Relaxed surfaces of ZrSnO4 (P2/c)

Miller indices refer to the conventional cell with roughly a = 4.8 Å, b = 5.8 Å, c = 5.3 Å, beta = 90.5°. A slab's termination, or an adsorbate's site, needn't be the most stable one. Unless it was free, the lattice is the bulk crystal's, which may come from another functional.

A (11-1) slab (32 O, 8 Sn and 8 Zr atoms), relaxed in r2SCAN:
48
Lattice="7.2659 0 0 -3.3754 6.7269 0 0 0 26.5078" pbc="T T F"
O -0.406 4.872 7.559
O 4.616 2.667 7.923
O 2.38 4.623 7.859
O 0.683 2.238 8.426
Sn 2.732 2.799 8.507
Zr 1.008 5.882 8.518
O 2.75 0.694 8.644
Zr -1.058 3.472 8.755
Sn 0.815 0.288 9.12
O 6.051 0.365 9.36
O -2.378 5.076 9.604
O 0.457 4.773 10.051
O 2.945 3.05 10.505
O 5.758 2.845 10.814
O 0.825 0.875 11.064
Sn 6.034 0.949 11.44
Zr 4.4 4.333 11.497
O 4.022 0.471 11.561
O 2.76 5.604 11.837
Zr 2.458 1.745 12.029
Sn 0.741 5.134 12.011
O -1.29 5.238 12.478
O 1.004 3.235 12.64
O 3.841 3.019 13.048
O 6.285 1.235 13.459
O 1.856 1.019 13.867
O 0.775 5.743 14.03
Zr 0.403 2.509 14.478
Sn -1.256 5.846 14.497
O 3.991 5.377 14.671
O -1.162 3.783 14.947
Zr 2.351 6.648 15.011
Sn 4.092 3.305 15.068
O 2.035 3.379 15.444
O 4.368 1.409 15.694
O -0.085 1.204 16.003
O -0.972 6.207 16.457
O 1.862 5.905 16.904
O 4.075 3.889 17.147
Sn 2.045 3.966 17.388
Zr 3.919 0.782 17.753
O 0.11 3.56 17.864
Sn 0.128 1.455 18.001
Zr -1.523 5.099 17.989
O 2.178 2.016 18.082
O 5.51 1.587 18.584
O -2.895 6.357 18.649
O -0.109 6.109 18.948

A (111) slab (32 O, 8 Sn and 8 Zr atoms), relaxed in r2SCAN:
48
Lattice="7.0552 0 0 3.2623 6.7825 0 0 0 26.6527" pbc="T T F"
O 7.988 6.318 7.762
O 0.682 0.094 7.885
O 5.609 4.292 7.947
O 2.432 3.753 8.461
Sn 5.939 0.854 8.613
Zr 7.435 4.593 8.626
O 7.296 2.376 8.819
Sn 4.029 5.043 8.881
Zr 2.135 1.546 8.987
O 4.273 1.756 9.405
O 5.607 6.407 9.745
O 9.664 6.219 10.03
O 7.367 4.529 10.669
O 4.471 4.258 10.81
O 2.131 2.158 10.958
Zr 4.209 2.343 11.491
O 6.204 1.787 11.614
Sn 5.848 5.675 11.616
O 4.102 0.219 11.957
Zr 9.335 6.373 12.03
Sn 7.708 3.069 12.058
O 4.302 6.551 12.563
O 9.183 4.449 12.749
O 6.325 4.29 13.078
O 3.993 2.492 13.574
O 1.135 2.334 13.904
O 6.015 0.231 14.09
Zr 0.982 0.409 14.623
Sn 2.609 3.713 14.595
O 6.215 6.564 14.696
Sn 4.47 1.108 15.037
O 4.114 4.995 15.039
Zr 6.109 4.439 15.162
O 8.187 4.624 15.695
O 5.847 2.524 15.843
O 2.951 2.253 15.984
O 0.654 0.564 16.623
O 4.71 0.375 16.908
O 6.045 5.027 17.247
Zr 8.182 5.236 17.666
Sn 6.288 1.74 17.772
O 3.022 4.406 17.834
Zr 2.883 2.189 18.027
Sn 4.378 5.928 18.039
O 7.886 3.029 18.192
O 4.709 2.49 18.706
O 9.636 6.688 18.768
O 2.329 0.465 18.89
